Relaxed structures: InAs/GaSb on AlSb(110)

Each layer is strained to the substrate's lattice, and an alloy is one quasirandom cell.

A superlattice of the two layers (As8Ga8In8Sb8), relaxed in r2SCAN:
32
Lattice="4.3593 0 0 0 6.165 0 0 0 34.2649" pbc="T T T"
As 2.18 4.522 1.032
In 0 6.049 1.081
As 0 1.427 3.221
In 2.18 2.945 3.169
As 2.18 4.507 5.31
In 0 6.028 5.351
In 2.18 2.947 7.448
As 0 1.426 7.481
As 2.18 4.508 9.585
In 0 6.03 9.617
In 2.18 2.945 11.714
As 0 1.424 11.755
As 2.18 4.509 13.845
In 0 6.027 13.896
As 0 1.44 16.034
In 2.18 2.966 15.985
Ga 0 0.108 18.101
Sb 2.18 4.747 18.176
Sb 0 1.669 20.261
Ga 2.18 3.2 20.319
Ga 0 0.119 22.417
Sb 2.18 4.754 22.46
Sb 0 1.671 24.573
Ga 2.18 3.201 24.608
Ga 0 0.119 26.723
Sb 2.18 4.754 26.757
Sb 0 1.672 28.87
Ga 2.18 3.202 28.912
Ga 0 0.117 31.012
Sb 2.18 4.751 31.069
Sb 0 1.664 33.155
Ga 2.18 3.191 33.23
